Relaxed structures: Y4AgAl3

The outermost plane of Al on both faces of a (110) film of Y4AgAl3 was replaced by Ga, Cd or In. The film has 32 atoms in its cell. They relaxed, at the in-plane lattice that an earlier step gave it.

A (110) film of Y4AgAl3, about 10 Å thick, relaxed in PBEsol:
32
Lattice="14.4811 0 0 0 5.0205 0 0 0 20.5316" pbc="T T F"
Y 5.473 2.51 6.283
Y 9.008 2.51 6.283
Y 1.849 2.51 6.511
Y 12.632 2.51 6.511
Al 3.734 0 6.615
Al 7.241 0 6.572
Al 10.747 0 6.615
Ag 0 0 6.828
Al 7.241 2.51 8.783
Ag 0 2.51 8.886
Al 3.689 2.51 8.851
Al 10.792 2.51 8.851
Y 1.857 0 9.099
Y 5.483 0 9.134
Y 8.998 0 9.134
Y 12.624 0 9.099
Y 1.857 2.51 11.432
Y 5.483 2.51 11.398
Y 8.998 2.51 11.398
Y 12.624 2.51 11.432
Ag 0 0 11.646
Al 3.689 0 11.68
Al 7.241 0 11.749
Al 10.792 0 11.68
Ag 0 2.51 13.703
Al 3.734 2.51 13.916
Al 10.747 2.51 13.916
Y 1.849 0 14.021
Y 12.632 0 14.021
Al 7.241 2.51 13.96
Y 5.473 0 14.249
Y 9.008 0 14.249

A (110) film of Y4AgAl3, about 10 Å thick, relaxed in r2SCAN:
32
Lattice="14.4811 0 0 0 5.0205 0 0 0 20.5316" pbc="T T F"
Y 5.47 2.51 6.143
Y 9.011 2.51 6.143
Y 1.849 2.51 6.433
Y 12.632 2.51 6.433
Al 7.241 0 6.548
Al 3.746 0 6.576
Al 10.735 0 6.576
Ag 0 0 6.78
Al 7.241 2.51 8.694
Al 3.717 2.51 8.785
Al 10.764 2.51 8.785
Ag 0 2.51 8.874
Y 1.871 0 9.09
Y 5.493 0 9.134
Y 8.988 0 9.134
Y 12.61 0 9.09
Y 1.871 2.51 11.442
Y 5.493 2.51 11.398
Y 8.988 2.51 11.398
Y 12.61 2.51 11.442
Ag 0 0 11.658
Al 3.717 0 11.747
Al 10.764 0 11.747
Al 7.241 0 11.837
Ag 0 2.51 13.752
Al 3.746 2.51 13.955
Al 7.241 2.51 13.984
Al 10.735 2.51 13.955
Y 1.849 0 14.098
Y 12.632 0 14.098
Y 5.47 0 14.388
Y 9.011 0 14.388

A (110) film of Y4AgAl3, about 10 Å thick, with Ga for the outermost Al, relaxed in PBEsol:
32
Lattice="14.4811 0 0 0 5.0205 0 0 0 20.967" pbc="T T F"
Y 5.477 2.51 6.601
Y 9.004 2.51 6.601
Y 1.888 2.51 6.745
Y 12.593 2.51 6.745
Ga 3.718 0 6.845
Ga 7.241 0 6.777
Ga 10.763 0 6.845
Ag 0 0 7.016
Ag 0 2.51 9.08
Al 7.241 2.51 9.106
Al 3.661 2.51 9.153
Al 10.82 2.51 9.153
Y 1.836 0 9.292
Y 5.468 0 9.301
Y 9.013 0 9.301
Y 12.645 0 9.292
Y 1.836 2.51 11.675
Y 5.468 2.51 11.666
Y 9.013 2.51 11.666
Y 12.645 2.51 11.675
Al 3.661 0 11.814
Al 10.82 0 11.814
Ag 0 0 11.887
Al 7.241 0 11.861
Ag 0 2.51 13.951
Ga 3.718 2.51 14.122
Ga 10.763 2.51 14.122
Y 1.888 0 14.222
Y 12.593 0 14.222
Ga 7.241 2.51 14.19
Y 5.477 0 14.366
Y 9.004 0 14.366

A (110) film of Y4AgAl3, about 10 Å thick, with Ga for the outermost Al, relaxed in r2SCAN:
32
Lattice="14.4811 0 0 0 5.0205 0 0 0 20.967" pbc="T T F"
Y 5.472 2.51 6.502
Y 9.009 2.51 6.502
Ga 7.241 0 6.736
Y 1.886 2.51 6.669
Y 12.595 2.51 6.669
Ga 3.716 0 6.786
Ga 10.765 0 6.786
Ag 0 0 6.954
Ag 0 2.51 9.073
Al 3.669 2.51 9.115
Al 7.241 2.51 9.055
Al 10.812 2.51 9.115
Y 1.838 0 9.277
Y 5.469 0 9.287
Y 9.012 0 9.287
Y 12.643 0 9.277
Y 1.838 2.51 11.69
Y 5.469 2.51 11.68
Y 9.012 2.51 11.68
Y 12.643 2.51 11.69
Ag 0 0 11.894
Al 3.669 0 11.852
Al 7.241 0 11.912
Al 10.812 0 11.852
Ag 0 2.51 14.013
Ga 3.716 2.51 14.181
Ga 7.241 2.51 14.231
Ga 10.765 2.51 14.181
Y 1.886 0 14.298
Y 12.595 0 14.298
Y 5.472 0 14.465
Y 9.009 0 14.465

A (110) film of Y4AgAl3, about 10 Å thick, with Cd for the outermost Al, relaxed in PBEsol:
32
Lattice="14.4811 0 0 0 5.0205 0 0 0 20.967" pbc="T T F"
Y 5.423 2.51 6.643
Y 9.058 2.51 6.643
Cd 3.644 0 6.727
Cd 7.241 0 6.749
Cd 10.837 0 6.727
Y 1.774 2.51 6.693
Y 12.707 2.51 6.693
Ag 0 0 6.949
Ag 0 2.51 9.139
Al 3.608 2.51 9.122
Al 7.241 2.51 9.097
Al 10.873 2.51 9.122
Y 1.824 0 9.28
Y 5.447 0 9.327
Y 9.034 0 9.327
Y 12.657 0 9.28
Y 5.447 2.51 11.64
Y 9.034 2.51 11.64
Y 1.824 2.51 11.687
Y 12.657 2.51 11.687
Ag 0 0 11.828
Al 3.608 0 11.845
Al 10.873 0 11.845
Al 7.241 0 11.87
Ag 0 2.51 14.018
Cd 3.644 2.51 14.24
Cd 7.241 2.51 14.218
Cd 10.837 2.51 14.24
Y 1.774 0 14.274
Y 5.423 0 14.324
Y 9.058 0 14.324
Y 12.707 0 14.274

A (110) film of Y4AgAl3, about 10 Å thick, with Cd for the outermost Al, relaxed in r2SCAN:
32
Lattice="14.4811 0 0 0 5.0205 0 0 0 20.967" pbc="T T F"
Y 5.424 2.51 6.496
Y 9.058 2.51 6.496
Y 1.767 2.51 6.567
Y 12.714 2.51 6.567
Cd 3.651 0 6.704
Cd 7.241 0 6.727
Cd 10.831 0 6.704
Ag 0 0 6.894
Al 3.61 2.51 9.038
Al 7.241 2.51 9
Al 10.871 2.51 9.038
Ag 0 2.51 9.076
Y 1.814 0 9.283
Y 5.444 0 9.341
Y 9.037 0 9.341
Y 12.667 0 9.283
Y 5.444 2.51 11.626
Y 9.037 2.51 11.626
Y 1.814 2.51 11.684
Y 12.667 2.51 11.684
Ag 0 0 11.891
Al 3.61 0 11.929
Al 10.871 0 11.929
Al 7.241 0 11.967
Ag 0 2.51 14.073
Cd 7.241 2.51 14.24
Cd 3.651 2.51 14.263
Cd 10.831 2.51 14.263
Y 1.767 0 14.4
Y 12.714 0 14.4
Y 5.424 0 14.471
Y 9.058 0 14.471

A (110) film of Y4AgAl3, about 10 Å thick, with In for the outermost Al, relaxed in PBEsol:
32
Lattice="14.4811 0 0 0 5.0205 0 0 0 20.967" pbc="T T F"
Y 5.44 2.51 6.513
Y 9.041 2.51 6.513
In 3.658 0 6.693
In 7.241 0 6.663
In 10.823 0 6.693
Y 1.772 2.51 6.699
Y 12.709 2.51 6.699
Ag 0 0 7.011
Al 7.241 2.51 9.014
Ag 0 2.51 9.116
Al 3.636 2.51 9.081
Al 10.845 2.51 9.081
Y 1.815 0 9.327
Y 12.666 0 9.327
Y 5.456 0 9.351
Y 9.025 0 9.351
Y 1.815 2.51 11.64
Y 5.456 2.51 11.616
Y 9.025 2.51 11.616
Y 12.666 2.51 11.64
Ag 0 0 11.851
Al 3.636 0 11.886
Al 10.845 0 11.886
Al 7.241 0 11.953
Ag 0 2.51 13.956
Y 1.772 0 14.268
Y 12.709 0 14.268
In 3.658 2.51 14.274
In 7.241 2.51 14.304
In 10.823 2.51 14.274
Y 5.44 0 14.454
Y 9.041 0 14.454

A (110) film of Y4AgAl3, about 10 Å thick, with In for the outermost Al, relaxed in r2SCAN:
32
Lattice="14.4811 0 0 0 5.0205 0 0 0 20.967" pbc="T T F"
Y 5.438 2.51 6.346
Y 9.043 2.51 6.346
In 3.665 0 6.649
In 7.241 0 6.634
In 10.816 0 6.649
Y 1.77 2.51 6.621
Y 12.711 2.51 6.621
Ag 0 0 6.969
Al 7.241 2.51 8.916
Al 3.673 2.51 9.012
Al 10.808 2.51 9.012
Ag 0 2.51 9.095
Y 1.831 0 9.319
Y 5.472 0 9.346
Y 9.009 0 9.346
Y 12.65 0 9.319
Y 1.831 2.51 11.648
Y 5.472 2.51 11.621
Y 9.009 2.51 11.621
Y 12.65 2.51 11.648
Ag 0 0 11.872
Al 3.673 0 11.955
Al 10.808 0 11.955
Al 7.241 0 12.051
Ag 0 2.51 13.998
Y 1.77 0 14.346
Y 12.711 0 14.346
In 3.665 2.51 14.318
In 7.241 2.51 14.333
In 10.816 2.51 14.318
Y 5.438 0 14.621
Y 9.043 0 14.621
